Relaxed surfaces of CuSbLi (P4/nmm)

Miller indices refer to the conventional cell with roughly a = 4.2 Å, c = 6.5 Å. A slab's termination, or an adsorbate's site, needn't be the most stable one. Unless it was free, the lattice is the bulk crystal's, which may come from another functional.

A (001) slab (4 Cu, 4 Li and 4 Sb atoms), relaxed in r2SCAN:
12
Lattice="4.0757 0 0 0 4.0757 0 0 0 24.6517" pbc="T T F"
Li 3.057 3.057 7.197
Sb 1.019 1.019 7.368
Cu 3.057 1.019 9.076
Cu 1.019 3.057 9.076
Sb 3.057 3.057 10.75
Li 1.019 1.019 11.012
Li 3.057 3.057 13.64
Sb 1.019 1.019 13.902
Cu 3.057 1.019 15.576
Cu 1.019 3.057 15.576
Sb 3.057 3.057 17.284
Li 1.019 1.019 17.455
